Relaxed structures from a DFT study of rutile TiO2 with 2 Al for Ti and 1 O vacancy in 8 formula units; lowest arrangement found, (001) film at 0% biaxial strain

They can include metastable forms, forms that only their symmetry keeps from distorting, and reference structures, such as a clean host or a free molecule. Many lattices were held, and may come from another functional. Learned potentials proposed many of the starting structures, and made any amorphous part.

A crystal, started in the rutile structure (Al2Ti6O15), relaxed in PBEsol while clamped as a (001) film:
{"group": "Cm", "cell": {"a": 13.428, "b": 6.325, "c": 6.539, "beta": 118.58}, "sites": [["Al", "2a", 0.3664, 0.5, 0.3643], ["Al", "2a", 0.3946, 0, 0.9161], ["O", "2a", 0.0062, 0.5, 0.2109], ["O", "2a", 0.251, 0.5, 0.0524], ["O", "2a", 0.2513, 0.5, 0.4479], ["O", "2a", 0.2541, 0, 0.9029], ["O", "2a", 0.4879, 0.5, 0.6852], ["O", "2a", 0.4936, 0.5, 0.302], ["O", "2a", 0.4971, 0, 0.8046], ["O", "4b", 0.125, 0.2992, 0.6242], ["O", "4b", 0.1294, 0.1907, 0.1243], ["O", "4b", 0.3682, 0.1956, 0.3664], ["O", "4b", 0.3769, 0.2971, 0.8746], ["Ti", "2a", 0.0999, 0, 0.6201], ["Ti", "2a", 0.1305, 0.5, 0.158], ["Ti", "2a", 0.2503, 0.5, 0.7669], ["Ti", "2a", 0.2515, 0, 0.1796], ["Ti", "2a", 0.4942, 0, 0.5213], ["Ti", "2a", 0.4966, 0.5, 0.0129]]}

A crystal, started in the rutile structure (Al2Ti6O15), relaxed in r2SCAN+rVV10 while clamped as a (001) film:
{"group": "Cm", "cell": {"a": 13.43, "b": 6.316, "c": 6.508, "beta": 118.38}, "sites": [["Al", "2a", 0.3664, 0.5, 0.3651], ["Al", "2a", 0.3944, 0, 0.9153], ["O", "2a", 0.0051, 0.5, 0.2097], ["O", "2a", 0.2513, 0.5, 0.0534], ["O", "2a", 0.2516, 0.5, 0.4482], ["O", "2a", 0.2546, 0, 0.9041], ["O", "2a", 0.4883, 0.5, 0.685], ["O", "2a", 0.4923, 0.5, 0.3009], ["O", "2a", 0.4976, 0, 0.8056], ["O", "4b", 0.1251, 0.2989, 0.6233], ["O", "4b", 0.1292, 0.1905, 0.1258], ["O", "4b", 0.3682, 0.1962, 0.3681], ["O", "4b", 0.3767, 0.2961, 0.8736], ["Ti", "2a", 0.1004, 0, 0.6192], ["Ti", "2a", 0.1304, 0.5, 0.1567], ["Ti", "2a", 0.2509, 0.5, 0.7654], ["Ti", "2a", 0.2519, 0, 0.1818], ["Ti", "2a", 0.4943, 0, 0.5199], ["Ti", "2a", 0.4963, 0.5, 0.0122]]}

A crystal, started in the rutile structure (Al2Ti6O15), relaxed in LDA while clamped as a (001) film:
{"group": "Cm", "cell": {"a": 13.325, "b": 6.275, "c": 6.464, "beta": 118.51}, "sites": [["Al", "2a", 0.3663, 0.5, 0.365], ["Al", "2a", 0.3945, 0, 0.9154], ["O", "2a", 0.006, 0.5, 0.2121], ["O", "2a", 0.2505, 0.5, 0.0523], ["O", "2a", 0.2512, 0.5, 0.4491], ["O", "2a", 0.254, 0, 0.9029], ["O", "2a", 0.4876, 0.5, 0.6864], ["O", "2a", 0.4929, 0.5, 0.3016], ["O", "2a", 0.4986, 0, 0.8068], ["O", "4b", 0.125, 0.2988, 0.6239], ["O", "4b", 0.1293, 0.1907, 0.1253], ["O", "4b", 0.3683, 0.1961, 0.3675], ["O", "4b", 0.3767, 0.2964, 0.874], ["Ti", "2a", 0.1001, 0, 0.6206], ["Ti", "2a", 0.1302, 0.5, 0.1541], ["Ti", "2a", 0.2508, 0.5, 0.7637], ["Ti", "2a", 0.2517, 0, 0.1812], ["Ti", "2a", 0.4948, 0, 0.5189], ["Ti", "2a", 0.4969, 0.5, 0.0125]]}
